Relaxed surfaces of MgFeCo (Imma)

Miller indices refer to the conventional cell with roughly a = 4.9 Å, b = 4.9 Å, c = 6.9 Å. A slab's termination, or an adsorbate's site, needn't be the most stable one. Unless it was free, the lattice is the bulk crystal's, which may come from another functional.

A (101) slab (12 Co, 12 Fe and 12 Mg atoms, net moment 51.7 μB), relaxed in r2SCAN:
36
Lattice="4.897 0 0 0 8.4628 0 0 0 26.394" pbc="T T F"
Fe 1.224 0.671 7.306
Mg 1.224 3.502 7.809
Mg 3.673 7.569 7.768
Fe 1.224 7.59 9.101
Co 2.475 1.287 9.161
Co 4.871 1.287 9.161
Fe 3.673 3.406 9.155
Co 2.465 5.5 9.234
Co 4.881 5.5 9.234
Mg 1.224 3.341 10.692
Mg 3.673 7.586 10.683
Fe 3.673 1.975 11.168
Fe 1.224 6.16 11.166
Mg 1.224 0.545 11.678
Mg 3.673 4.774 11.714
Fe 3.673 0.496 13.197
Co 0 2.613 13.197
Co 2.449 2.613 13.197
Fe 1.224 4.731 13.197
Co 0 6.844 13.197
Co 2.449 6.844 13.197
Mg 1.224 0.452 14.68
Mg 3.673 4.682 14.716
Fe 1.224 3.251 15.226
Fe 3.673 7.529 15.228
Mg 3.673 1.885 15.702
Mg 1.224 6.103 15.711
Fe 1.224 1.82 17.239
Co 0.026 3.939 17.233
Co 2.422 3.939 17.233
Co 0.016 8.189 17.16
Co 2.432 8.189 17.16
Fe 3.673 6.099 17.293
Mg 3.673 1.724 18.585
Mg 1.224 6.12 18.626
Fe 3.673 4.555 19.088

A (101) slab (6 Co, 6 Fe and 6 Mg atoms, net moment 25.7 μB), relaxed in r2SCAN with the first 8 atoms held:
18
Lattice="4.8888 0 0 2.4361 4.2385 0 0 0 25.875" pbc="T T F"
Mg 3.802 3.615 10.666
Fe 1.353 2.197 11.185
Mg 3.792 0.78 11.704
Co 1.401 0.811 13.197
Fe 2.619 2.93 13.197
Co 5.063 2.93 13.197
Mg 3.898 0.841 14.69
Fe 3.885 3.662 15.209
Fe 3.661 0.704 7.302
Mg 3.692 3.551 7.731
Fe 5.005 1.482 9.101
Co 2.536 1.484 9.19
Co 6.213 3.578 9.19
Mg 1.431 2.243 15.687
Fe 2.698 0.147 17.234
Co 0.254 0.155 17.171
Co 3.924 2.263 17.171
Mg 1.5 2.282 18.548

A (011) slab (12 Co, 12 Fe and 12 Mg atoms, net moment 52.2 μB), relaxed in r2SCAN:
36
Lattice="4.8888 0 0 -0.1744 8.5659 0 0 0 26.2687" pbc="T T F"
Co 4.637 8.499 7.349
Mg 2.372 1.413 7.677
Mg 4.764 5.684 7.724
Fe 4.854 1.459 9.085
Fe 3.565 3.581 9.123
Fe 2.319 5.678 9.133
Fe 1.057 7.833 9.115
Co 1.123 3.573 9.188
Co 3.457 7.803 9.171
Mg 2.404 1.423 10.654
Mg 4.762 5.702 10.672
Co 4.792 2.844 11.126
Co 2.259 7.103 11.138
Mg 2.301 4.247 11.625
Mg 4.656 8.537 11.612
Fe 1.125 2.107 13.129
Co 3.569 2.107 13.13
Fe 4.746 4.25 13.134
Co 1.033 6.393 13.139
Fe 3.478 6.393 13.139
Fe 2.214 8.533 13.134
Mg 2.301 4.253 14.643
Mg 4.66 8.529 14.657
Co 2.343 1.397 15.131
Co 4.699 5.656 15.143
Mg 4.729 2.798 15.596
Mg 2.198 7.077 15.614
Co 1.146 0.697 17.098
Fe 2.284 2.821 17.135
Fe 1.037 4.918 17.146
Co 3.479 4.927 17.081
Fe 3.546 0.667 17.153
Fe 4.637 7.041 17.184
Mg 4.727 2.816 18.544
Mg 2.231 7.087 18.592
Co 4.855 0.001 18.919

A (100) slab (20 Co, 20 Fe and 20 Mg atoms, net moment 85.8 μB), relaxed in r2SCAN with the first 16 atoms held:
60
Lattice="4.897 0 0 0 13.6919 0 0 0 26.7581" pbc="T T F"
Fe 1.224 1.711 12.135
Fe 3.673 5.134 12.135
Fe 1.224 8.557 12.135
Fe 3.673 11.98 12.135
Mg 3.673 0.883 13.379
Co 0 3.423 13.379
Co 2.449 3.423 13.379
Mg 1.224 5.963 13.379
Mg 3.673 7.729 13.379
Co 0 10.269 13.379
Co 2.449 10.269 13.379
Mg 1.224 12.809 13.379
Fe 1.224 1.711 14.623
Fe 3.673 5.134 14.623
Fe 1.224 8.557 14.623
Fe 3.673 11.98 14.623
Fe 1.224 1.888 7.25
Fe 3.673 4.959 7.257
Mg 3.673 0.929 8.417
Mg 1.224 5.91 8.421
Mg 3.673 7.796 8.394
Mg 1.224 12.741 8.392
Co 2.451 3.421 8.524
Co 4.895 3.421 8.524
Co 0.004 10.267 8.584
Co 2.444 10.267 8.584
Fe 1.224 1.615 9.591
Fe 3.673 5.229 9.595
Fe 1.224 8.562 9.655
Fe 3.673 11.974 9.66
Mg 3.673 2.543 10.906
Mg 1.224 4.305 10.906
Co 0.002 6.855 10.917
Co 2.446 6.855 10.917
Mg 3.673 9.397 10.914
Mg 1.224 11.145 10.916
Co 2.452 13.685 10.912
Co 4.893 13.685 10.912
Co 2.45 0.004 15.844
Co 4.895 0.004 15.844
Mg 1.224 4.308 15.844
Mg 3.673 9.387 15.836
Mg 1.224 11.15 15.845
Mg 3.673 2.55 15.854
Co 0.001 6.845 15.854
Co 2.447 6.845 15.854
Fe 1.224 1.704 17.15
Fe 3.673 5.215 17.141
Fe 1.224 8.484 17.132
Fe 3.673 11.986 17.137
Co 2.483 3.404 18.218
Co 4.863 3.404 18.218
Co 0.032 10.284 18.206
Co 2.416 10.284 18.206
Mg 1.224 5.843 18.329
Mg 3.673 7.845 18.323
Mg 3.673 0.899 18.362
Mg 1.224 12.788 18.357
Fe 1.224 1.898 19.514
Fe 3.673 11.797 19.5

A (103) slab (20 Co, 20 Fe and 20 Mg atoms, net moment 87.1 μB), relaxed in r2SCAN:
60
Lattice="8.5677 0 0 -2.799 9.3856 0 0 0 24.691" pbc="T T F"
Fe 3.593 7.457 7.255
Mg 0.546 4.006 7.944
Mg -0.903 8.663 7.945
Fe 1.424 6.817 8.249
Fe 2.702 2.087 8.287
Co 7.046 2.079 8.301
Co 6.36 4.464 8.334
Co 5.588 6.784 8.297
Co 4.891 9.107 8.289
Mg 4.908 0.165 8.405
Mg 3.502 4.895 8.409
Fe 0.59 1.472 9.178
Fe -0.789 6.129 9.193
Mg 4.89 2.736 10.031
Mg 3.487 7.426 10.075
Co 2.727 0.793 10.248
Co 2.038 3.172 10.246
Co 0.63 7.858 10.238
Fe 6.99 0.821 10.253
Co 1.345 5.514 10.253
Fe 5.614 5.492 10.269
Mg -0.831 3.578 10.529
Mg -2.239 8.278 10.53
Fe 4.842 0.173 11.317
Fe 3.453 4.859 11.312
Mg 0.578 1.447 12.106
Mg -0.816 6.146 12.098
Co 6.269 1.87 12.346
Fe 1.283 4.215 12.342
Co 4.87 6.562 12.346
Fe -0.111 8.909 12.349
Co 4.168 8.917 12.34
Co 5.572 4.207 12.351
Mg 3.393 2.292 12.585
Mg 1.988 6.979 12.593
Fe -0.871 3.566 13.374
Fe -2.281 8.266 13.379
Mg 4.802 0.161 14.162
Mg 3.411 4.847 14.161
Co 1.934 0.568 14.445
Co 1.244 2.947 14.443
Fe 5.549 2.919 14.438
Co -0.172 7.611 14.438
Fe 4.126 7.633 14.422
Co 0.543 5.267 14.453
Mg 6.252 5.699 14.616
Mg 7.649 1.004 14.66
Fe 3.381 2.267 15.513
Fe 1.961 6.996 15.498
Mg -0.937 3.574 16.286
Mg -2.33 8.23 16.282
Fe 1.269 1.652 16.404
Co 5.493 1.66 16.39
Co 4.849 4.018 16.402
Fe -0.251 6.308 16.442
Co 4.152 6.341 16.394
Co 3.38 8.661 16.357
Mg 2.075 4.462 16.746
Mg 0.626 9.119 16.747
Fe 6.147 5.668 17.436

A (301) slab (28 Co, 28 Fe and 28 Mg atoms, net moment 120.2 μB), relaxed in r2SCAN:
84
Lattice="9.794 0 0 2.4485 10.5659 0 0 0 25.6025" pbc="T T F"
Fe 1.225 0.597 7.223
Mg 3.675 7 7.499
Mg 8.571 6.964 7.466
Fe 3.647 4.183 8.053
Fe 8.595 4.178 8.056
Co 7.346 9.337 8.132
Co 9.796 9.336 8.133
Co 2.438 9.371 8.122
Co 4.908 9.373 8.124
Mg 3.682 1.239 8.525
Mg 8.56 1.235 8.524
Fe 6.148 7.426 8.796
Fe 10.996 7.427 8.794
Mg 1.226 3.016 8.95
Mg 6.121 3.055 8.985
Fe 1.225 0.206 9.576
Fe 6.121 0.199 9.579
Co 2.438 5.486 9.584
Co 4.908 5.477 9.574
Co 7.347 5.47 9.581
Co 9.8 5.476 9.588
Mg 3.673 7.951 10.229
Mg 8.57 7.956 10.227
Fe 3.676 3.472 10.313
Fe 8.567 3.459 10.315
Mg 6.125 9.666 10.621
Mg 11.016 9.668 10.622
Co 2.443 1.571 11.218
Co 4.894 1.57 11.201
Co 7.348 1.565 11.204
Co 9.801 1.566 11.22
Fe 6.12 6.866 11.172
Fe 11.018 6.871 11.174
Mg 1.224 4.034 11.77
Mg 6.122 4.034 11.782
Fe 3.673 10.189 12.011
Fe 8.569 10.183 11.979
Mg 3.669 5.737 12.187
Mg 8.574 5.737 12.186
Fe 3.673 2.94 12.801
Fe 8.57 2.94 12.801
Co 2.449 8.223 12.808
Co 4.897 8.223 12.801
Co 7.345 8.224 12.795
Co 9.794 8.223 12.801
Mg 3.677 0.143 13.416
Mg 8.565 0.143 13.416
Fe 6.121 6.258 13.591
Fe 11.019 6.263 13.624
Mg 1.223 1.846 13.821
Mg 6.122 1.847 13.832
Co 2.452 4.311 14.401
Co 4.903 4.31 14.384
Co 7.339 4.314 14.382
Co 9.792 4.315 14.399
Fe 3.674 9.58 14.43
Fe 8.57 9.576 14.429
Mg 3.669 6.78 14.981
Mg 8.572 6.779 14.98
Fe 3.669 2.408 15.29
Fe 8.572 2.422 15.288
Mg 6.121 8.495 15.374
Mg 11.018 8.49 15.376
Co 2.438 0.403 16.029
Co 4.908 0.394 16.019
Co 7.339 0.405 16.014
Co 9.793 0.41 16.021
Fe 6.121 5.674 16.026
Fe 11.019 5.681 16.024
Mg 1.224 2.825 16.617
Mg 6.12 2.864 16.653
Fe 3.646 9.02 16.807
Fe 8.592 9.019 16.808
Mg 3.664 4.642 17.078
Mg 8.58 4.645 17.079
Fe 3.698 1.697 17.55
Fe 8.544 1.702 17.547
Co 2.448 7.11 17.47
Co 4.886 7.074 17.479
Co 7.356 7.075 17.481
Co 9.792 7.111 17.47
Mg 6.12 9.447 18.103
Mg 11.017 9.482 18.137
Fe 6.12 5.283 18.38

A (211) slab (20 Co, 20 Fe and 20 Mg atoms, net moment 86.9 μB), relaxed in r2SCAN:
60
Lattice="8.4171 0 0 -2.719 9.3919 0 0 0 24.8695" pbc="T T F"
Co 1.479 1.696 7.389
Mg 5.532 2.922 7.981
Mg 4.198 7.643 7.98
Fe 3.535 0.97 8.231
Fe 2.189 5.679 8.213
Fe 7.763 1.038 8.275
Fe 6.292 5.719 8.3
Co 2.81 3.28 8.36
Co 1.533 8.017 8.446
Mg -1.255 8.493 8.438
Mg 0.061 3.749 8.467
Co 4.237 5.05 9.231
Co 5.648 0.36 9.26
Mg 1.414 1.625 10.125
Mg 0.061 6.333 10.089
Co 7.051 2.056 10.327
Fe 2.137 4.411 10.299
Fe 6.384 4.399 10.272
Co 5.712 6.764 10.315
Fe 0.803 9.09 10.321
Fe 5.037 9.093 10.288
Mg 4.273 2.457 10.6
Mg 2.927 7.141 10.607
Co 0.052 3.752 11.393
Co -1.291 8.443 11.394
Mg 5.638 0.332 12.167
Mg 4.274 5.029 12.168
Co 2.849 0.743 12.435
Fe 2.162 3.096 12.425
Fe 6.374 3.095 12.435
Co 1.49 5.439 12.435
Fe 0.817 7.781 12.445
Fe 5.023 7.782 12.435
Mg 0.06 1.153 12.702
Mg -1.295 5.848 12.702
Co 4.27 2.434 13.475
Co 2.927 7.125 13.476
Mg 0.052 3.736 14.263
Mg -1.294 8.42 14.27
Fe 2.176 1.787 14.549
Co 4.345 8.821 14.542
Fe 6.359 1.784 14.582
Co 5.684 4.113 14.554
Fe 0.842 6.466 14.571
Fe 5.012 6.478 14.597
Mg 1.565 9.253 14.744
Mg 2.918 4.544 14.78
Co 0.05 1.126 15.61
Co -1.258 5.827 15.638
Mg 4.234 2.384 16.432
Co 1.446 2.86 16.423
Mg 2.918 7.128 16.402
Co 0.169 7.597 16.51
Fe 6.353 0.447 16.594
Fe 2.163 0.515 16.638
Fe 5.104 5.158 16.569
Fe 0.79 5.198 16.656
Mg 7.198 3.234 16.889
Mg 5.864 7.955 16.889
Co 1.501 9.181 17.481

A (121) slab (20 Co, 20 Fe and 20 Mg atoms, net moment 86.8 μB), relaxed in r2SCAN:
60
Lattice="8.4628 0 0 2.6131 9.4219 0 0 0 24.779" pbc="T T F"
Fe 7.608 2.742 7.254
Mg 3.408 4.013 7.928
Mg 4.708 8.806 7.937
Fe 6.234 4.503 8.215
Fe 7.507 9.284 8.212
Co 1.205 2.191 8.354
Co 5.629 2.197 8.358
Mg 8.967 4.981 8.41
Co 2.622 6.852 8.373
Co 6.797 6.931 8.404
Mg 7.699 0.252 8.468
Fe 3.416 1.511 9.168
Fe 4.73 6.245 9.197
Mg 8.903 7.538 10.039
Mg 7.615 2.821 10.084
Co 1.295 0.893 10.313
Co 5.54 0.883 10.285
Fe 1.953 3.266 10.275
Co 2.587 5.593 10.283
Co 6.846 5.608 10.283
Fe 3.253 7.977 10.262
Mg 4.786 3.692 10.568
Mg 6.084 8.413 10.574
Fe 8.964 4.973 11.349
Fe 7.654 0.252 11.364
Mg 3.357 1.533 12.098
Mg 4.663 6.244 12.106
Fe 6.191 1.976 12.39
Co 2.612 4.33 12.386
Co 6.849 4.334 12.382
Fe 7.498 6.687 12.39
Co 3.92 9.044 12.393
Co 8.147 9.04 12.397
Mg 9.025 2.419 12.681
Mg 10.333 7.13 12.673
Fe 4.728 3.7 13.415
Fe 6.031 8.401 13.43
Mg 7.596 0.26 14.211
Mg 8.911 4.961 14.206
Fe 1.967 0.686 14.504
Co 2.625 3.059 14.466
Co 6.843 3.069 14.494
Fe 3.279 5.396 14.517
Co 3.946 7.78 14.496
Co 8.149 7.766 14.496
Mg 4.768 1.131 14.695
Mg 6.093 5.836 14.74
Fe 8.966 2.441 15.611
Fe 10.266 7.129 15.582
Mg 4.684 3.7 16.311
Co 2.714 1.761 16.425
Co 6.754 1.755 16.421
Co 8.199 6.443 16.375
Co 3.911 6.522 16.406
Mg 6.028 8.393 16.369
Fe 7.488 4.09 16.567
Fe 8.762 8.871 16.564
Mg 1.824 4.568 16.842
Mg 3.124 9.361 16.851
Fe 4.774 1.21 17.525

A (001) slab (16 Co, 16 Fe and 16 Mg atoms, net moment 69.5 μB), relaxed in r2SCAN:
48
Lattice="4.9752 0 0 0 9.794 0 0 0 28.0119" pbc="T T F"
Fe 1.231 1.224 7.268
Fe 3.744 1.224 7.268
Mg 0 3.669 7.99
Mg 0 8.574 7.99
Co 2.488 2.494 8.815
Co 2.488 9.749 8.815
Co 2.488 4.916 8.965
Co 2.488 7.327 8.965
Mg 0 6.121 9.738
Mg 0 1.224 9.773
Fe 1.244 3.71 10.564
Fe 3.731 3.71 10.564
Fe 1.244 8.532 10.564
Fe 3.731 8.532 10.564
Mg 2.488 1.224 11.379
Mg 2.488 6.121 11.444
Co 0 2.457 12.268
Co 0 4.906 12.323
Co 0 7.337 12.323
Co 0 9.785 12.268
Mg 2.488 3.674 13.173
Mg 2.488 8.569 13.173
Fe 1.241 1.224 13.98
Fe 3.734 1.224 13.98
Fe 1.246 6.121 14.032
Fe 3.729 6.121 14.032
Mg 0 3.672 14.839
Mg 0 8.571 14.839
Co 2.488 0.008 15.689
Co 2.488 2.44 15.689
Co 2.488 4.888 15.744
Co 2.488 7.354 15.744
Mg 0 1.224 16.568
Mg 0 6.121 16.633
Fe 1.243 3.635 17.448
Fe 3.732 3.635 17.448
Fe 1.243 8.607 17.448
Fe 3.732 8.607 17.448
Mg 2.488 6.121 18.239
Mg 2.488 1.224 18.274
Co 0 0.019 19.047
Co 0 2.43 19.047
Co 0 4.852 19.197
Co 0 7.391 19.197
Mg 2.488 3.677 20.021
Mg 2.488 8.566 20.021
Fe 1.256 6.121 20.744
Fe 3.719 6.121 20.744

A (110) slab (12 Co, 12 Fe and 12 Mg atoms, net moment 52.5 μB), relaxed in r2SCAN:
36
Lattice="4.8888 0 0 0.1909 9.7757 0 0 0 24.7901" pbc="T T F"
Fe 3.59 1.2 7.173
Co 1.077 1.142 7.411
Mg 4.918 3.544 8.018
Mg 5.019 8.486 8.043
Fe 2.585 9.69 8.839
Co 2.441 2.398 8.866
Fe 2.506 4.827 8.893
Co 2.55 7.286 9.102
Mg 4.815 1.169 9.804
Mg 4.947 6.053 9.787
Fe 1.231 3.639 10.604
Co 3.68 3.62 10.613
Fe 1.318 8.464 10.662
Co 3.782 8.474 10.685
Mg 2.405 1.136 11.503
Mg 2.517 6.01 11.548
Fe 4.843 2.384 12.365
Co 4.905 4.81 12.395
Fe 4.967 7.236 12.426
Co 5.001 9.698 12.395
Mg 2.405 3.611 13.242
Mg 2.517 8.485 13.287
Co 1.14 1.147 14.105
Fe 3.604 1.157 14.129
Co 1.242 6.001 14.177
Fe 3.691 5.982 14.186
Mg 4.863 3.568 15.003
Mg 4.996 8.452 14.986
Co 2.372 2.335 15.688
Fe 2.415 4.793 15.897
Co 2.481 7.223 15.924
Fe 2.528 9.706 15.951
Mg 4.791 1.135 16.747
Mg 4.892 6.076 16.772
Co 3.844 8.479 17.379
Fe 1.332 8.421 17.618

A (013) slab (20 Co, 20 Fe and 20 Mg atoms, net moment 87.7 μB), relaxed in r2SCAN:
60
Lattice="8.4771 0 0 2.92 9.5124 0 0 0 24.6621" pbc="T T F"
Co 5.073 8.84 7.376
Mg 6.452 0.587 7.915
Mg 7.885 5.42 7.919
Fe 0.795 1.032 8.223
Fe 2.998 8.209 8.246
Co 5.807 3.417 8.316
Fe 1.434 3.475 8.252
Fe 2.151 5.851 8.268
Co 7.134 8.22 8.33
Mg 3.566 1.489 8.414
Mg 5.02 6.276 8.426
Co 7.88 2.789 9.184
Co 9.284 7.56 9.174
Mg 3.622 4.089 9.966
Mg 5.088 8.85 10.052
Fe 5.691 2.142 10.215
Fe 6.422 4.54 10.217
Co 1.5 2.162 10.25
Co 2.935 6.886 10.257
Fe 7.15 6.905 10.261
Fe 7.891 9.297 10.26
Mg 7.804 0.211 10.546
Mg 9.251 4.965 10.559
Co 3.604 1.506 11.314
Co 5.054 6.244 11.318
Mg 7.852 2.797 12.041
Mg 9.313 7.548 12.022
Fe 1.476 0.858 12.327
Co 5.726 0.853 12.329
Fe 2.204 3.227 12.331
Fe 2.932 5.596 12.335
Co 7.159 5.6 12.333
Fe 3.664 7.983 12.331
Mg 5.034 3.657 12.621
Mg 6.493 8.418 12.64
Co 7.832 0.209 13.344
Co 9.281 4.947 13.348
Mg 3.634 1.489 14.103
Mg 5.082 6.243 14.116
Fe 6.464 1.913 14.446
Co 2.908 4.291 14.412
Fe 7.195 4.311 14.447
Fe 7.914 6.668 14.403
Co 4.394 9.08 14.405
Fe 8.655 9.06 14.401
Mg 2.241 7.116 14.61
Mg 0.786 2.364 14.696
Co 5.006 3.664 15.478
Co 6.522 8.406 15.488
Mg 7.866 0.177 16.236
Mg 9.319 4.964 16.248
Co 7.079 3.037 16.346
Co 8.671 7.746 16.332
Fe 2.258 0.602 16.394
Fe 2.974 2.978 16.41
Fe 3.614 5.421 16.439
Fe 4.331 7.757 16.416
Mg 5.001 1.034 16.743
Mg 6.434 5.866 16.747
Co 2.255 7.126 17.286

A (112) slab (20 Co, 20 Fe and 20 Mg atoms, net moment 87.4 μB), relaxed in r2SCAN:
60
Lattice="8.5677 0 0 -2.8985 7.9662 0 0 0 26.5388" pbc="T T F"
Fe 4.237 0.128 7.262
Co 5.658 7.805 7.35
Fe 4.922 3.949 8.32
Mg 6.385 1.527 8.399
Mg 0.745 2.409 8.354
Mg 0.506 5.49 8.404
Mg 3.496 6.407 8.37
Fe -0.799 7.945 8.358
Co 3.569 1.953 8.516
Co 6.311 5.92 8.522
Fe 2.814 3.941 9.588
Co 7.019 3.956 9.616
Co 1.336 7.899 9.586
Fe 5.599 7.941 9.598
Co 7.755 1.961 10.823
Mg 4.907 2.439 10.822
Fe 0.616 3.94 10.756
Mg 4.887 5.451 10.845
Co 2.033 5.92 10.811
Mg -0.847 6.431 10.831
Fe 3.447 7.933 10.827
Mg 2.067 1.466 10.854
Co 2.739 3.927 12.026
Fe 7.013 3.948 12.027
Fe 1.29 7.901 12.044
Co 5.562 7.924 12.057
Mg 0.561 2.43 13.248
Mg 3.397 6.394 13.249
Mg 6.307 1.457 13.289
Co 3.438 1.925 13.261
Fe 4.852 3.925 13.269
Mg 0.575 5.421 13.291
Co 6.266 5.925 13.278
Fe -0.881 7.908 13.269
Fe 2.691 3.903 14.512
Co 6.965 3.924 14.513
Co 1.244 7.892 14.482
Fe 5.516 7.915 14.494
Mg 1.983 1.419 15.708
Co 7.672 1.93 15.728
Mg 4.817 2.4 15.693
Mg 4.797 5.412 15.717
Co 1.949 5.889 15.716
Mg -0.93 6.385 15.685
Fe 3.358 7.884 15.712
Fe 0.52 3.91 15.783
Co 2.685 3.895 16.923
Fe 1.207 7.876 16.941
Fe 6.89 3.909 16.951
Co 5.47 7.917 16.953
Co 3.393 1.93 18.017
Co 6.135 5.897 18.023
Mg 0.631 2.36 18.135
Mg 3.32 6.324 18.14
Mg 6.209 1.443 18.168
Fe 4.782 3.902 18.218
Mg 0.392 5.441 18.185
Fe -0.963 7.871 18.18
Co 4.046 0.046 19.189
Fe 5.467 7.723 19.277
